Relaxed structures from a DFT study of Al on Ga's site at the coherent twin boundary on (111) in GaP (F-43m); a rotation twin

They can include metastable forms, forms that only their symmetry keeps from distorting, and reference structures, such as a clean host or a free molecule. Many lattices were held, and may come from another functional. Learned potentials proposed many of the starting structures, and made any amorphous part.

A periodic cell with the fault and a point defect at one site (1 Al, 143 Ga and 144 P atoms), relaxed in r2SCAN:
288
Lattice="11.5961 -6.695 0 0 13.3901 0 0 0 37.8991" pbc="T T T"
P 5.799 -3.349 2.355
P 9.664 -3.349 2.354
P 0.001 -0.001 2.355
P 3.866 -0.001 2.354
P 7.732 -0.001 2.354
P 1.933 3.346 2.354
P 5.799 3.346 2.355
P 9.664 3.346 2.354
P 0.001 6.694 2.355
P 3.866 6.694 2.354
P 7.731 6.694 2.354
P 1.933 10.041 2.354
Ga 7.732 -4.465 3.143
Ga 1.934 -1.117 3.143
Ga 5.799 -1.117 3.143
Ga 9.664 -1.117 3.143
Ga 0.001 2.231 3.143
Ga 3.866 2.23 3.143
Ga 7.732 2.23 3.143
Ga 1.934 5.578 3.143
Ga 5.799 5.578 3.143
Ga 9.664 5.578 3.143
Ga 0.001 8.926 3.143
Ga 3.866 8.925 3.143
P 1.933 -1.118 5.51
P 5.799 -1.117 5.51
P 9.664 -1.118 5.51
P 0.001 2.23 5.51
P 3.866 2.23 5.51
P 7.732 2.23 5.51
P 1.934 5.577 5.51
P 5.799 5.577 5.51
P 9.664 5.577 5.51
P 0.001 8.925 5.51
P 3.866 8.925 5.51
P 7.731 8.925 5.51
Ga 9.664 -5.581 6.299
Ga 3.866 -2.233 6.299
Ga 7.732 -2.233 6.299
Ga 1.934 1.114 6.299
Ga 5.799 1.114 6.299
Ga 9.664 1.114 6.299
Ga 0.001 4.461 6.299
Ga 3.866 4.462 6.299
Ga 7.732 4.462 6.299
Ga 1.934 7.809 6.299
Ga 5.799 7.809 6.299
Ga 0.001 11.156 6.299
P 3.866 -2.233 8.664
P 7.732 -2.234 8.664
P 1.934 1.114 8.664
P 5.799 1.114 8.665
P 9.665 1.114 8.664
P 0.001 4.461 8.664
P 3.867 4.461 8.665
P 7.732 4.461 8.664
P 1.934 7.809 8.664
P 5.799 7.809 8.664
P 9.664 7.809 8.664
P 0.001 11.157 8.664
Ga 5.799 -3.349 9.459
Ga 9.665 -3.349 9.458
Ga 0.001 -0.002 9.458
Ga 3.866 -0.002 9.458
Ga 7.732 -0.002 9.458
Ga 1.934 3.346 9.458
Ga 5.8 3.346 9.459
Ga 9.665 3.346 9.458
Ga 0.001 6.693 9.459
Ga 3.867 6.694 9.458
Ga 7.732 6.693 9.458
Ga 1.934 10.041 9.458
P 5.799 -3.349 11.837
P 9.664 -3.349 11.837
P 0.001 -0.002 11.837
P 3.866 -0.002 11.837
P 7.732 -0.002 11.836
P 1.934 3.346 11.837
P 5.799 3.346 11.837
P 9.665 3.346 11.837
P 0.001 6.693 11.837
P 3.866 6.694 11.836
P 7.732 6.694 11.837
P 1.934 10.041 11.837
Ga 9.664 -5.58 12.628
Ga 3.866 -2.233 12.628
Ga 7.731 -2.233 12.628
Ga 1.932 1.114 12.627
Ga 5.8 1.114 12.627
Ga 9.664 1.114 12.628
Ga 0.001 4.461 12.628
Ga 3.866 4.463 12.627
Ga 7.732 4.462 12.628
Ga 1.934 7.809 12.628
Ga 5.799 7.809 12.628
Ga 0.001 11.157 12.628
P 9.663 -5.58 14.993
P 3.866 -2.233 14.993
P 7.731 -2.233 14.993
P 1.937 1.117 14.995
P 5.796 1.117 14.994
P 9.664 1.115 14.993
P 0 4.462 14.993
P 3.866 4.459 14.994
P 7.732 4.463 14.993
P 1.933 7.811 14.993
P 5.799 7.811 14.993
P 0 11.157 14.993
Ga 7.732 -4.464 15.782
Ga 5.799 -1.117 15.781
Ga 9.664 -1.117 15.782
Ga 0 2.23 15.78
Al 3.867 2.23 15.78
Ga 7.733 2.231 15.781
Ga 1.933 5.579 15.78
Ga 5.799 5.58 15.781
Ga 9.664 5.579 15.781
Ga 0 8.926 15.782
Ga 3.865 8.926 15.781
Ga 1.932 12.273 15.781
P 7.731 -4.463 18.148
P 1.933 -1.115 18.148
P 5.798 -1.116 18.148
P 9.663 -1.115 18.148
P 0 2.232 18.148
P 3.866 2.232 18.143
P 7.731 2.232 18.149
P 1.933 5.579 18.148
P 5.798 5.579 18.148
P 9.663 5.579 18.148
P 0 8.927 18.148
P 3.865 8.927 18.148
Ga 5.798 -3.348 18.938
Ga 9.663 -3.347 18.937
Ga 0 0 18.938
Ga 3.865 0.001 18.938
Ga 7.73 0 18.937
Ga 1.933 3.347 18.938
Ga 5.798 3.347 18.938
Ga 9.663 3.347 18.937
Ga 0 6.695 18.938
Ga 3.865 6.695 18.937
Ga 7.73 6.695 18.937
Ga 1.932 10.043 18.937
P 5.797 -3.347 21.304
P 9.662 -3.346 21.304
P -0.001 0.001 21.304
P 3.865 0 21.304
P 7.73 0.001 21.304
P 11.595 0.001 21.305
P 1.932 3.349 21.305
P 5.798 3.349 21.304
P 9.663 3.349 21.304
P 3.864 6.696 21.304
P 7.73 6.697 21.304
P 1.932 10.043 21.304
Ga 9.662 -5.578 22.093
Ga 3.864 -2.231 22.093
Ga 7.73 -2.23 22.093
Ga 11.595 -2.231 22.093
Ga 1.932 1.117 22.093
Ga 5.797 1.117 22.093
Ga 9.662 1.117 22.093
Ga 3.864 4.464 22.093
Ga 7.73 4.465 22.093
Ga 1.932 7.812 22.093
Ga 5.797 7.811 22.093
Ga -0.001 11.159 22.093
P 9.662 -5.578 24.46
P 3.864 -2.231 24.46
P 7.729 -2.23 24.46
P 11.595 -2.23 24.46
P 1.932 1.117 24.46
P 5.797 1.117 24.46
P 9.662 1.117 24.46
P 3.864 4.465 24.46
P 7.73 4.465 24.46
P 11.595 4.465 24.46
P 1.931 7.812 24.46
P 5.797 7.812 24.46
Ga 7.729 -4.462 25.248
Ga 11.595 -4.462 25.248
Ga 1.932 -1.115 25.248
Ga 5.796 -1.114 25.248
Ga 9.662 -1.115 25.249
Ga 3.864 2.233 25.248
Ga 7.73 2.233 25.248
Ga 11.595 2.233 25.248
Ga 1.932 5.58 25.248
Ga 5.797 5.581 25.248
Ga 9.662 5.581 25.248
Ga 3.864 8.928 25.248
P 7.729 -4.462 27.614
P 11.595 -4.462 27.614
P 1.932 -1.115 27.614
P 5.797 -1.114 27.614
P 9.662 -1.115 27.614
P 3.864 2.233 27.614
P 7.73 2.233 27.614
P 11.595 2.233 27.614
P 1.931 5.581 27.614
P 5.797 5.581 27.614
P 9.662 5.581 27.614
P 3.864 8.928 27.614
Ga 11.595 -6.694 28.408
Ga 5.797 -3.346 28.408
Ga 9.662 -3.346 28.408
Ga 3.864 0.001 28.408
Ga 7.729 0.001 28.408
Ga 11.595 0.001 28.408
Ga 1.931 3.349 28.408
Ga 5.797 3.349 28.408
Ga 9.662 3.349 28.408
Ga 3.864 6.696 28.408
Ga 7.729 6.696 28.408
Ga 1.931 10.044 28.408
P 5.797 -3.346 30.787
P 9.663 -3.346 30.787
P -0.001 0.001 30.787
P 3.865 0.001 30.787
P 7.73 0.001 30.787
P 1.932 3.349 30.786
P 5.797 3.349 30.787
P 9.663 3.349 30.787
P -0.001 6.696 30.787
P 3.864 6.696 30.786
P 7.73 6.696 30.787
P 1.932 10.044 30.787
Ga 7.73 -4.462 31.577
Ga 1.932 -1.115 31.577
Ga 5.797 -1.115 31.577
Ga 9.663 -1.115 31.577
Ga -0.001 2.233 31.577
Ga 3.865 2.233 31.577
Ga 7.73 2.233 31.577
Ga 1.932 5.58 31.577
Ga 5.797 5.581 31.577
Ga 9.663 5.58 31.577
Ga -0.001 8.928 31.577
Ga 3.864 8.928 31.577
P 7.73 -4.463 33.943
P 1.932 -1.116 33.942
P 5.798 -1.116 33.943
P 9.663 -1.116 33.943
P 0 2.232 33.943
P 3.865 2.232 33.942
P 7.73 2.232 33.943
P 1.932 5.579 33.942
P 5.798 5.58 33.943
P 9.663 5.58 33.943
P 0 8.927 33.943
P 3.865 8.927 33.943
Ga 9.663 -5.579 34.731
Ga 3.865 -2.231 34.731
Ga 7.731 -2.231 34.731
Ga 1.933 1.116 34.731
Ga 5.798 1.116 34.731
Ga 9.663 1.116 34.731
Ga 0 4.463 34.731
Ga 3.865 4.464 34.731
Ga 7.731 4.464 34.731
Ga 1.933 7.811 34.731
Ga 5.798 7.811 34.731
Ga 0 11.159 34.731
P 9.664 -5.58 37.098
P 3.865 -2.232 37.098
P 7.731 -2.232 37.098
P 1.933 1.115 37.098
P 5.798 1.115 37.098
P 9.664 1.115 37.098
P 0 4.463 37.098
P 3.866 4.463 37.098
P 7.731 4.463 37.098
P 1.933 7.81 37.098
P 5.798 7.81 37.098
P 0 11.158 37.098
Ga 5.798 -3.348 37.887
Ga 9.664 -3.348 37.886
Ga 0 -0.001 37.887
Ga 3.866 -0.001 37.886
Ga 7.731 -0.001 37.886
Ga 1.933 3.347 37.886
Ga 5.798 3.347 37.887
Ga 9.664 3.347 37.886
Ga 0 6.694 37.887
Ga 3.866 6.694 37.886
Ga 7.731 6.694 37.886
Ga 1.933 10.042 37.886

A periodic cell with the fault and a point defect at one site (1 Al, 143 Ga and 144 P atoms), relaxed in r2SCAN:
288
Lattice="11.5961 -6.695 0 0 13.3901 0 0 0 37.8991" pbc="T T T"
P 9.665 -3.351 2.355
P 3.867 0 2.356
P 7.732 -0.004 2.354
P 1.938 3.341 2.356
P 5.796 3.341 2.356
P 9.665 3.343 2.354
P 0.001 6.692 2.355
P 3.867 6.691 2.354
P 7.732 6.692 2.355
P 1.934 10.038 2.354
P 5.8 10.038 2.355
P 0.001 13.386 2.355
Ga 5.799 -1.12 3.143
Ga 9.665 -1.12 3.143
Ga 0.001 2.229 3.143
Al 3.867 2.228 3.142
Ga 7.733 2.229 3.143
Ga 1.933 5.576 3.143
Ga 5.801 5.576 3.143
Ga 9.665 5.575 3.144
Ga 0.002 8.923 3.143
Ga 3.867 8.923 3.143
Ga 7.733 8.923 3.144
Ga 1.935 12.269 3.143
P 5.799 -1.119 5.511
P 9.664 -1.119 5.51
P 0.001 2.229 5.51
P 3.867 2.228 5.504
P 7.732 2.229 5.51
P 1.933 5.576 5.511
P 5.799 5.576 5.51
P 9.664 5.576 5.51
P 0.001 8.923 5.51
P 3.866 8.923 5.51
P 7.732 8.923 5.51
P 1.933 12.271 5.51
Ga 7.732 -2.235 6.299
Ga 1.934 1.113 6.3
Ga 5.799 1.113 6.3
Ga 9.664 1.113 6.299
Ga 0.001 4.46 6.299
Ga 3.866 4.46 6.3
Ga 7.732 4.461 6.299
Ga 1.934 7.808 6.299
Ga 5.799 7.808 6.299
Ga 9.664 7.808 6.299
Ga 0.001 11.155 6.299
Ga 3.866 11.155 6.299
P 7.731 -2.233 8.665
P 1.933 1.114 8.665
P 5.799 1.114 8.665
P 9.664 1.114 8.664
P 0 4.461 8.665
P 3.866 4.462 8.665
P 7.732 4.462 8.664
P 1.933 7.809 8.665
P 5.798 7.809 8.664
P 9.664 7.809 8.665
P 0.001 11.157 8.665
P 3.866 11.157 8.665
Ga 9.664 -3.349 9.458
Ga 0 -0.002 9.459
Ga 3.866 -0.001 9.458
Ga 7.732 -0.002 9.459
Ga 1.933 3.346 9.458
Ga 5.799 3.346 9.459
Ga 9.664 3.346 9.458
Ga 0 6.694 9.459
Ga 3.866 6.694 9.459
Ga 7.731 6.694 9.458
Ga 1.933 10.041 9.458
Ga 5.798 10.041 9.459
P 5.798 -3.347 11.837
P 9.663 -3.347 11.837
P 0 0 11.837
P 3.865 0 11.837
P 7.731 0 11.837
P 1.932 3.348 11.837
P 5.798 3.348 11.837
P 9.663 3.348 11.837
P 0 6.695 11.837
P 3.865 6.695 11.837
P 7.73 6.695 11.837
P 1.932 10.043 11.837
Ga 9.663 -5.579 12.628
Ga 3.865 -2.231 12.628
Ga 7.73 -2.231 12.628
Ga 1.932 1.116 12.628
Ga 5.798 1.116 12.627
Ga 9.663 1.116 12.628
Ga -0.001 4.463 12.628
Ga 3.865 4.464 12.628
Ga 7.73 4.464 12.628
Ga 1.932 7.811 12.628
Ga 5.797 7.811 12.628
Ga 0 11.159 12.628
P 9.662 -5.577 14.993
P 3.864 -2.23 14.993
P 7.73 -2.23 14.993
P 1.932 1.118 14.993
P 5.797 1.118 14.993
P 9.663 1.118 14.993
P -0.001 4.465 14.993
P 3.864 4.465 14.993
P 7.73 4.465 14.993
P 1.932 7.813 14.993
P 5.797 7.813 14.993
P -0.001 11.16 14.993
Ga 7.73 -4.461 15.781
Ga 11.595 -4.461 15.781
Ga 1.932 -1.114 15.781
Ga 5.797 -1.113 15.781
Ga 9.662 -1.114 15.781
Ga 3.864 2.234 15.781
Ga 7.73 2.234 15.781
Ga 11.595 2.234 15.781
Ga 1.932 5.581 15.781
Ga 5.797 5.581 15.781
Ga 9.662 5.581 15.781
Ga 3.864 8.929 15.781
P 7.729 -4.46 18.148
P 11.594 -4.46 18.148
P 1.931 -1.112 18.148
P 5.796 -1.112 18.148
P 9.661 -1.112 18.148
P 3.863 2.235 18.148
P 7.729 2.235 18.148
P 11.594 2.235 18.148
P 1.931 5.583 18.148
P 5.796 5.583 18.148
P 9.661 5.583 18.148
P 3.863 8.93 18.148
Ga 11.594 -6.692 18.938
Ga 5.796 -3.344 18.937
Ga 9.661 -3.344 18.937
Ga 3.863 0.004 18.937
Ga 7.729 0.004 18.937
Ga 11.594 0.004 18.937
Ga 1.931 3.351 18.937
Ga 5.796 3.351 18.938
Ga 9.661 3.351 18.937
Ga 3.863 6.699 18.937
Ga 7.729 6.699 18.937
Ga 1.931 10.046 18.937
P 11.594 -6.692 21.304
P 5.796 -3.344 21.304
P 9.662 -3.344 21.304
P 3.863 0.003 21.304
P 7.729 0.004 21.304
P 11.594 0.003 21.304
P 1.931 3.351 21.304
P 5.796 3.351 21.304
P 9.662 3.351 21.304
P 3.864 6.699 21.304
P 7.729 6.699 21.304
P 1.931 10.046 21.304
Ga 9.661 -5.576 22.093
Ga 3.863 -2.228 22.093
Ga 7.729 -2.228 22.093
Ga 11.594 -2.229 22.093
Ga 1.931 1.119 22.093
Ga 5.796 1.119 22.093
Ga 9.661 1.119 22.093
Ga 3.863 4.467 22.093
Ga 7.729 4.467 22.093
Ga 11.594 4.466 22.093
Ga 1.931 7.814 22.093
Ga 5.796 7.814 22.093
P 9.662 -5.576 24.46
P 3.864 -2.229 24.46
P 7.729 -2.229 24.46
P 11.595 -2.229 24.46
P 1.931 1.119 24.46
P 5.796 1.119 24.46
P 9.662 1.119 24.46
P 3.864 4.466 24.46
P 7.729 4.466 24.46
P 11.595 4.466 24.46
P 1.931 7.814 24.46
P 5.797 7.814 24.46
Ga 7.729 -4.461 25.248
Ga 11.594 -4.461 25.248
Ga 1.931 -1.113 25.248
Ga 5.796 -1.113 25.248
Ga 9.662 -1.113 25.248
Ga 3.864 2.234 25.248
Ga 7.729 2.234 25.248
Ga 11.594 2.234 25.248
Ga 1.931 5.582 25.248
Ga 5.796 5.582 25.248
Ga 9.662 5.582 25.248
Ga 3.864 8.929 25.248
P 7.73 -4.462 27.614
P 1.932 -1.114 27.614
P 5.797 -1.114 27.614
P 9.662 -1.114 27.614
P -0.001 2.233 27.614
P 3.864 2.233 27.614
P 7.73 2.233 27.614
P 1.932 5.581 27.614
P 5.797 5.581 27.614
P 9.663 5.581 27.614
P -0.001 8.928 27.614
P 3.864 8.928 27.614
Ga 5.797 -3.346 28.408
Ga 9.662 -3.346 28.408
Ga -0.001 0.001 28.408
Ga 3.864 0.001 28.408
Ga 7.73 0.001 28.408
Ga 1.932 3.349 28.408
Ga 5.797 3.349 28.408
Ga 9.662 3.349 28.408
Ga -0.001 6.696 28.408
Ga 3.864 6.696 28.408
Ga 7.73 6.696 28.408
Ga 1.932 10.044 28.408
P 5.799 -3.348 30.786
P 9.664 -3.348 30.786
P 0 0 30.787
P 3.866 0 30.787
P 7.731 0 30.786
P 1.933 3.347 30.786
P 5.798 3.347 30.787
P 9.664 3.347 30.787
P 0 6.695 30.787
P 3.866 6.695 30.786
P 7.731 6.695 30.786
P 1.933 10.042 30.786
Ga 7.732 -4.464 31.577
Ga 1.934 -1.116 31.577
Ga 5.799 -1.116 31.577
Ga 9.664 -1.116 31.577
Ga 0.001 2.231 31.577
Ga 3.866 2.231 31.577
Ga 7.732 2.231 31.577
Ga 1.934 5.579 31.577
Ga 5.799 5.579 31.577
Ga 9.664 5.579 31.577
Ga 0.001 8.926 31.577
Ga 3.866 8.926 31.577
P 5.799 -1.118 33.942
P 9.665 -1.118 33.942
P 0.001 2.229 33.942
P 3.867 2.229 33.943
P 7.732 2.229 33.942
P 1.934 5.577 33.942
P 5.8 5.577 33.942
P 9.665 5.577 33.942
P 0.002 8.924 33.942
P 3.867 8.924 33.942
P 7.732 8.924 33.942
P 1.934 12.272 33.942
Ga 7.732 -2.234 34.731
Ga 1.934 1.114 34.731
Ga 5.8 1.113 34.731
Ga 9.665 1.114 34.731
Ga 0.001 4.461 34.731
Ga 3.867 4.461 34.731
Ga 7.733 4.461 34.73
Ga 1.934 7.808 34.731
Ga 5.8 7.808 34.731
Ga 9.665 7.809 34.731
Ga 0.002 11.156 34.731
Ga 3.867 11.156 34.73
P 7.733 -2.236 37.098
P 1.935 1.112 37.097
P 5.8 1.112 37.098
P 9.666 1.112 37.098
P 0.002 4.459 37.097
P 3.867 4.459 37.098
P 7.733 4.46 37.097
P 1.935 7.807 37.098
P 5.8 7.807 37.098
P 9.665 7.807 37.098
P 0.002 11.154 37.098
P 3.867 11.154 37.097
Ga 9.665 -3.352 37.887
Ga 3.867 -0.005 37.886
Ga 7.733 -0.004 37.886
Ga 1.934 3.344 37.886
Ga 5.802 3.344 37.887
Ga 9.666 3.343 37.886
Ga 0.002 6.691 37.887
Ga 3.868 6.691 37.886
Ga 7.733 6.691 37.886
Ga 1.935 10.038 37.886
Ga 5.8 10.038 37.887
Ga 0.002 13.386 37.887

A periodic cell with the fault and a point defect at one site (1 Al, 143 Ga and 144 P atoms), relaxed in r2SCAN:
288
Lattice="11.5961 -6.695 0 0 13.3901 0 0 0 37.8991" pbc="T T T"
P 0 -0.001 2.35
P 5.799 -3.349 2.355
P 9.663 -3.349 2.354
P 3.865 -0.001 2.354
P 7.731 -0.002 2.355
P 1.933 3.346 2.354
P 5.798 3.346 2.355
P 9.664 3.346 2.354
P 0.001 6.694 2.355
P 3.866 6.694 2.354
P 7.731 6.694 2.354
P 1.934 10.041 2.354
Ga 7.732 -4.465 3.143
Ga 1.933 -1.117 3.144
Ga 5.798 -1.117 3.144
Ga 9.664 -1.117 3.143
Ga 0 2.23 3.144
Ga 3.865 2.23 3.144
Ga 7.731 2.23 3.143
Ga 1.934 5.578 3.143
Ga 5.799 5.578 3.143
Ga 9.664 5.578 3.144
Ga 0.001 8.926 3.143
Ga 3.866 8.925 3.144
P 5.798 -1.119 5.51
P 9.664 -1.118 5.51
P 0 2.23 5.51
P 3.866 2.229 5.51
P 7.731 2.229 5.51
P 1.933 5.577 5.51
P 5.799 5.576 5.51
P 9.663 5.577 5.51
P 0.001 8.924 5.51
P 3.867 8.924 5.511
P 7.731 8.924 5.51
P 1.933 12.271 5.511
Ga 7.732 -2.234 6.299
Ga 1.933 1.113 6.299
Ga 5.798 1.113 6.299
Ga 9.664 1.114 6.299
Ga 0.001 4.461 6.299
Ga 3.866 4.461 6.299
Ga 7.731 4.461 6.299
Ga 1.934 7.809 6.299
Ga 5.799 7.808 6.299
Ga 9.664 7.809 6.299
Ga 0 11.156 6.298
Ga 3.866 11.156 6.299
P 7.731 -2.234 8.665
P 1.933 1.113 8.664
P 5.798 1.113 8.665
P 9.664 1.113 8.664
P 0 4.461 8.664
P 3.866 4.461 8.665
P 7.731 4.461 8.664
P 1.934 7.808 8.664
P 5.799 7.808 8.665
P 9.664 7.809 8.664
P 0.001 11.156 8.664
P 3.866 11.156 8.665
Ga 9.664 -3.35 9.459
Ga 3.866 -0.002 9.459
Ga 7.731 -0.002 9.459
Ga 1.933 3.345 9.458
Ga 5.799 3.345 9.459
Ga 9.664 3.345 9.458
Ga 0.001 6.693 9.459
Ga 3.866 6.693 9.458
Ga 7.732 6.692 9.458
Ga 1.933 10.04 9.458
Ga 5.799 10.04 9.459
Ga 0.001 13.387 9.458
P 9.664 -3.35 11.837
P 3.866 -0.002 11.837
P 7.731 -0.002 11.837
P 1.933 3.345 11.837
P 5.798 3.345 11.837
P 9.664 3.345 11.837
P 0.001 6.693 11.837
P 3.866 6.693 11.837
P 7.731 6.693 11.837
P 1.933 10.04 11.837
P 5.799 10.04 11.838
P 0 13.388 11.837
Ga 7.731 -2.234 12.628
Ga 1.933 1.114 12.628
Ga 5.798 1.113 12.628
Ga 9.664 1.114 12.628
Ga 0 4.461 12.628
Ga 3.865 4.461 12.628
Ga 7.731 4.461 12.627
Ga 1.933 7.809 12.628
Ga 5.799 7.808 12.628
Ga 9.664 7.809 12.628
Ga 0 11.156 12.627
Ga 3.865 11.156 12.628
P 9.664 -5.58 14.993
P 3.866 -2.233 14.993
P 7.731 -2.233 14.993
P 1.933 1.115 14.993
P 5.798 1.115 14.993
P 9.664 1.115 14.993
P 0 4.462 14.993
P 3.866 4.462 14.993
P 7.731 4.462 14.993
P 1.933 7.81 14.993
P 5.798 7.81 14.993
P 0 11.157 14.993
Ga 7.731 -4.465 15.782
Ga 1.933 -1.117 15.781
Ga 5.798 -1.117 15.782
Ga 9.664 -1.117 15.782
Ga 0 2.231 15.781
Ga 3.865 2.23 15.782
Ga 7.731 2.23 15.781
Ga 1.933 5.578 15.781
Ga 5.798 5.578 15.781
Ga 9.664 5.578 15.781
Ga 0 8.926 15.781
Ga 3.865 8.925 15.782
P 7.731 -4.463 18.148
P 1.933 -1.116 18.148
P 5.798 -1.116 18.148
P 9.664 -1.116 18.148
P 0 2.232 18.148
P 3.866 2.232 18.148
P 7.731 2.232 18.148
P 1.933 5.579 18.148
P 5.798 5.579 18.148
P 9.664 5.579 18.148
P 0 8.927 18.148
P 3.866 8.927 18.148
Ga 5.798 -3.347 18.938
Ga 9.664 -3.347 18.937
Ga 0 0 18.938
Ga 3.866 0 18.937
Ga 7.731 0 18.937
Ga 1.933 3.348 18.937
Ga 5.798 3.348 18.938
Ga 9.664 3.348 18.937
Ga 0 6.695 18.938
Ga 3.865 6.695 18.937
Ga 7.731 6.695 18.937
Ga 1.933 10.043 18.937
P 5.798 -3.346 21.305
P 9.664 -3.346 21.304
P 0 0.001 21.304
P 3.866 0.001 21.304
P 7.731 0.001 21.304
P 1.933 3.349 21.304
P 5.798 3.349 21.305
P 9.664 3.349 21.304
P 0 6.696 21.304
P 3.866 6.696 21.304
P 7.731 6.696 21.304
P 1.933 10.044 21.304
Ga 9.663 -5.578 22.093
Ga 3.865 -2.23 22.093
Ga 7.731 -2.23 22.093
Ga 1.933 1.117 22.093
Ga 5.798 1.117 22.093
Ga 9.663 1.117 22.093
Ga 0 4.464 22.093
Ga 3.865 4.465 22.093
Ga 7.731 4.465 22.093
Ga 1.933 7.812 22.093
Ga 5.798 7.812 22.093
Ga 0 11.159 22.093
P 9.664 -5.577 24.46
P 3.866 -2.229 24.46
P 7.731 -2.229 24.46
P 1.933 1.118 24.46
P 5.798 1.118 24.46
P 9.664 1.118 24.46
P 0 4.466 24.46
P 3.866 4.466 24.46
P 7.731 4.466 24.46
P 1.933 7.813 24.46
P 5.798 7.813 24.46
P 0 11.161 24.46
Ga 7.731 -4.461 25.248
Ga 1.933 -1.114 25.248
Ga 5.798 -1.113 25.248
Ga 9.663 -1.114 25.248
Ga 0 2.234 25.248
Ga 3.865 2.234 25.248
Ga 7.731 2.234 25.248
Ga 1.933 5.581 25.248
Ga 5.798 5.582 25.248
Ga 9.663 5.581 25.248
Ga 0 8.929 25.248
Ga 3.865 8.929 25.248
P 7.731 -4.46 27.614
P 1.933 -1.113 27.614
P 5.798 -1.113 27.614
P 9.663 -1.113 27.614
P 0 2.235 27.614
P 3.865 2.235 27.614
P 7.731 2.235 27.614
P 1.933 5.582 27.614
P 5.798 5.582 27.614
P 9.663 5.582 27.614
P 0 8.93 27.614
P 3.865 8.93 27.614
Ga 5.798 -3.345 28.408
Ga 9.663 -3.344 28.408
Ga 0 0.003 28.409
Ga 3.865 0.003 28.408
Ga 7.73 0.003 28.408
Ga 1.932 3.35 28.408
Ga 5.798 3.351 28.408
Ga 9.663 3.35 28.408
Ga 0 6.698 28.408
Ga 3.865 6.698 28.408
Ga 7.731 6.698 28.408
Ga 1.933 10.045 28.408
P 5.798 -3.344 30.786
P 9.663 -3.344 30.786
P 0 0.003 30.787
P 3.865 0.003 30.787
P 7.731 0.003 30.787
P 1.932 3.351 30.786
P 5.798 3.351 30.786
P 9.663 3.351 30.786
P 0 6.698 30.786
P 3.866 6.698 30.787
P 7.731 6.698 30.786
P 1.933 10.046 30.786
Ga 7.731 -4.46 31.576
Ga 1.933 -1.113 31.577
Ga 5.798 -1.112 31.577
Ga 9.664 -1.112 31.577
Ga 0 2.235 31.577
Ga 3.865 2.235 31.577
Ga 7.731 2.235 31.577
Ga 1.933 5.582 31.577
Ga 5.798 5.582 31.577
Ga 9.663 5.582 31.578
Ga 0 8.93 31.577
Ga 3.865 8.93 31.577
P 7.73 -4.461 33.941
P 1.933 -1.113 33.942
P 5.798 -1.114 33.943
P 9.663 -1.113 33.943
P 0 2.234 33.943
P 3.865 2.234 33.941
P 7.73 2.234 33.943
P 1.933 5.582 33.942
P 5.798 5.581 33.942
P 9.663 5.581 33.943
P 0 8.929 33.942
P 3.866 8.929 33.943
Ga 9.662 -5.576 34.73
Ga 3.865 -2.229 34.731
Ga 7.731 -2.229 34.731
Ga 1.934 1.119 34.731
Ga 5.798 1.118 34.731
Ga 9.663 1.119 34.73
Ga 0 4.466 34.731
Ga 3.865 4.465 34.731
Ga 7.731 4.466 34.731
Ga 1.933 7.814 34.731
Ga 5.799 7.812 34.731
Ga 0 11.159 34.73
P 9.668 -5.581 37.099
P 3.866 -2.232 37.098
P 7.731 -2.23 37.098
P 1.93 1.115 37.099
P 5.799 1.116 37.098
P 9.663 1.115 37.097
P 0.001 4.464 37.098
P 3.866 4.465 37.098
P 7.732 4.464 37.098
P 1.933 7.811 37.098
P 5.797 7.812 37.098
P 0 11.162 37.099
Ga 5.799 -3.347 37.887
Ga 9.663 -3.347 37.885
Al 0.001 0 37.886
Ga 3.867 0.001 37.886
Ga 7.731 0.001 37.887
Ga 1.934 3.349 37.885
Ga 5.799 3.348 37.887
Ga 9.664 3.347 37.886
Ga 0 6.696 37.887
Ga 3.866 6.696 37.886
Ga 7.73 6.697 37.885
Ga 1.933 10.042 37.886
